Relaxed surfaces of TaVO4 (I41md)

Miller indices refer to the conventional cell with roughly a = 6.6 Å, c = 6.1 Å. A slab's termination, or an adsorbate's site, needn't be the most stable one. Unless it was free, the lattice is the bulk crystal's, which may come from another functional.

A (100) slab (24 O, 6 Ta and 6 V atoms, net moment 12 μB), relaxed in r2SCAN+rVV10:
36
Lattice="6.0447 0 0 0 6.5972 0 0 0 24.1677" pbc="T T F"
O 1.433 0 7.518
O 4.42 0 7.577
V 2.932 0 8.648
Ta 5.997 0 8.63
O 2.873 2.034 8.587
O 6.019 2.047 8.596
O 2.873 4.563 8.587
O 6.019 4.55 8.596
V 4.426 3.299 8.819
Ta 1.471 3.299 8.965
O 1.422 0 10.081
O 4.459 0 10.101
O 4.468 3.299 10.695
O 1.488 3.299 10.815
V 1.442 0 12.084
Ta 4.56 0 12.084
O 2.981 1.347 12.084
O 5.952 1.326 12.084
Ta 3.131 3.299 12.084
V 5.936 3.299 12.084
O 2.981 5.25 12.084
O 5.952 5.271 12.084
O 1.488 3.299 13.353
O 4.468 3.299 13.473
O 1.422 0 14.087
O 4.459 0 14.066
Ta 1.471 3.299 15.202
V 4.426 3.299 15.349
V 2.932 0 15.52
Ta 5.997 0 15.538
O 2.873 2.034 15.581
O 6.019 2.047 15.571
O 2.873 4.563 15.581
O 6.019 4.55 15.571
O 4.42 0 16.59
O 1.433 0 16.65

A (100) slab with H added as an adsorbate (1 H, 24 O, 6 Ta and 6 V atoms, net moment 13 μB), relaxed in r2SCAN+rVV10 with the first 22 atoms held:
37
Lattice="6.0447 0 0 0 6.5972 0 0 0 24.1677" pbc="T T F"
O 1.433 0 6.268
O 4.42 0 6.327
O 2.873 2.034 7.337
O 6.019 2.047 7.346
O 2.873 4.563 7.337
O 6.019 4.55 7.346
V 2.932 0 7.398
Ta 5.997 0 7.38
V 4.426 3.299 7.569
Ta 1.471 3.299 7.715
O 1.422 0 8.831
O 4.459 0 8.851
O 4.468 3.299 9.445
O 1.488 3.299 9.565
V 1.442 0 10.834
Ta 4.56 0 10.834
O 2.981 1.347 10.834
O 5.952 1.326 10.834
Ta 3.131 3.299 10.834
V 5.936 3.299 10.834
O 2.981 5.25 10.834
O 5.952 5.271 10.834
O 1.49 3.299 12.115
O 4.459 3.299 12.214
O 1.385 0 12.846
O 4.483 0 12.875
Ta 1.487 3.299 13.955
V 4.442 3.299 14.134
V 2.931 0 14.168
Ta 0.078 0 14.28
O 2.868 2.006 14.35
O 2.868 4.591 14.35
O 0.007 2.033 14.36
O 0.007 4.565 14.36
O 1.428 0 15.505
O 4.476 0 15.492
H 4.347 0 16.44

A (100) slab with H added as an adsorbate (1 H, 24 O, 6 Ta and 6 V atoms, net moment 13 μB), relaxed in r2SCAN+rVV10 with the first 22 atoms held:
37
Lattice="6.0447 0 0 0 6.5972 0 0 0 24.1677" pbc="T T F"
O 1.433 0 6.268
O 4.42 0 6.327
O 2.873 2.034 7.337
O 6.019 2.047 7.346
O 2.873 4.563 7.337
O 6.019 4.55 7.346
V 2.932 0 7.398
Ta 5.997 0 7.38
V 4.426 3.299 7.569
Ta 1.471 3.299 7.715
O 1.422 0 8.831
O 4.459 0 8.851
O 4.468 3.299 9.445
O 1.488 3.299 9.565
V 1.442 0 10.834
Ta 4.56 0 10.834
O 2.981 1.347 10.834
O 5.952 1.326 10.834
Ta 3.131 3.299 10.834
V 5.936 3.299 10.834
O 2.981 5.25 10.834
O 5.952 5.271 10.834
O 1.484 3.291 12.109
O 4.453 3.294 12.222
O 4.484 0.017 12.85
O 1.366 0.009 12.875
Ta 1.472 3.307 13.952
V 4.429 3.298 14.158
V 2.856 6.596 14.169
Ta 5.85 0 14.295
O 2.854 4.591 14.329
O 0.018 2.024 14.415
O 2.838 2.016 14.377
O 0.011 4.588 14.374
O 4.401 0.018 15.42
O 1.371 6.56 15.606
H 1.506 0.633 16.28

A (100) slab (24 O, 6 Ta and 6 V atoms, net moment 12 μB), relaxed in HSE06+D4 with the first 22 atoms held:
36
Lattice="6.0447 0 0 0 6.5972 0 0 0 24.1677" pbc="T T F"
O 1.433 0 6.268
O 4.42 0 6.327
O 2.873 2.034 7.337
O 6.019 2.047 7.346
O 2.873 4.563 7.337
O 6.019 4.55 7.346
V 2.932 0 7.398
Ta 5.997 0 7.38
V 4.426 3.299 7.569
Ta 1.471 3.299 7.715
O 1.422 0 8.831
O 4.459 0 8.851
O 4.468 3.299 9.445
O 1.488 3.299 9.565
V 1.442 0 10.834
Ta 4.56 0 10.834
O 2.981 1.347 10.834
O 5.952 1.326 10.834
Ta 3.131 3.299 10.834
V 5.936 3.299 10.834
O 2.981 5.25 10.834
O 5.952 5.271 10.834
O 1.484 3.299 12.081
O 4.467 3.299 12.194
O 1.397 0 12.811
O 4.466 0 12.787
Ta 1.487 3.299 13.939
V 4.446 3.299 14.095
V 2.947 0 14.222
Ta 6.014 0 14.306
O 2.903 2.067 14.299
O 6.024 2.068 14.289
O 2.903 4.53 14.299
O 6.024 4.529 14.289
O 4.481 0 15.339
O 1.436 0 15.396

A (100) slab with H added as an adsorbate (1 H, 24 O, 6 Ta and 6 V atoms, net moment 13 μB), relaxed in HSE06+D4 with the first 22 atoms held:
37
Lattice="6.0447 0 0 0 6.5972 0 0 0 24.1677" pbc="T T F"
O 1.433 0 6.268
O 4.42 0 6.327
O 2.873 2.034 7.337
O 6.019 2.047 7.346
O 2.873 4.563 7.337
O 6.019 4.55 7.346
V 2.932 0 7.398
Ta 5.997 0 7.38
V 4.426 3.299 7.569
Ta 1.471 3.299 7.715
O 1.422 0 8.831
O 4.459 0 8.851
O 4.468 3.299 9.445
O 1.488 3.299 9.565
V 1.442 0 10.834
Ta 4.56 0 10.834
O 2.981 1.347 10.834
O 5.952 1.326 10.834
Ta 3.131 3.299 10.834
V 5.936 3.299 10.834
O 2.981 5.25 10.834
O 5.952 5.271 10.834
O 1.482 3.291 12.084
O 4.463 3.295 12.157
O 4.496 0.015 12.829
O 1.366 0.011 12.86
Ta 1.489 3.308 13.942
V 4.453 3.298 14.197
V 2.864 6.596 14.152
Ta 5.867 0.003 14.283
O 2.837 4.6 14.3
O 0.06 2.011 14.409
O 2.821 2.008 14.358
O 0.054 4.603 14.363
O 4.412 0.018 15.384
O 1.388 6.56 15.586
H 1.523 0.661 16.226

A (100) slab with H added as an adsorbate (1 H, 24 O, 6 Ta and 6 V atoms, net moment 13 μB), relaxed in HSE06+D4 with the first 22 atoms held:
37
Lattice="6.0447 0 0 0 6.5972 0 0 0 24.1677" pbc="T T F"
O 1.433 0 6.268
O 4.42 0 6.327
O 2.873 2.034 7.337
O 6.019 2.047 7.346
O 2.873 4.563 7.337
O 6.019 4.55 7.346
V 2.932 0 7.398
Ta 5.997 0 7.38
V 4.426 3.299 7.569
Ta 1.471 3.299 7.715
O 1.422 0 8.831
O 4.459 0 8.851
O 4.468 3.299 9.445
O 1.488 3.299 9.565
V 1.442 0 10.834
Ta 4.56 0 10.834
O 2.981 1.347 10.834
O 5.952 1.326 10.834
Ta 3.131 3.299 10.834
V 5.936 3.299 10.834
O 2.981 5.25 10.834
O 5.952 5.271 10.834
O 1.492 3.299 12.086
O 4.469 3.299 12.146
O 1.389 0 12.83
O 4.488 0 12.851
Ta 1.503 3.299 13.943
V 2.935 0 14.151
V 4.456 3.299 14.168
Ta 0.09 0 14.271
O 0.048 2.021 14.339
O 2.845 1.995 14.33
O 0.048 4.576 14.339
O 2.845 4.602 14.33
O 1.437 0 15.479
O 4.485 0 15.466
H 4.357 0 16.411
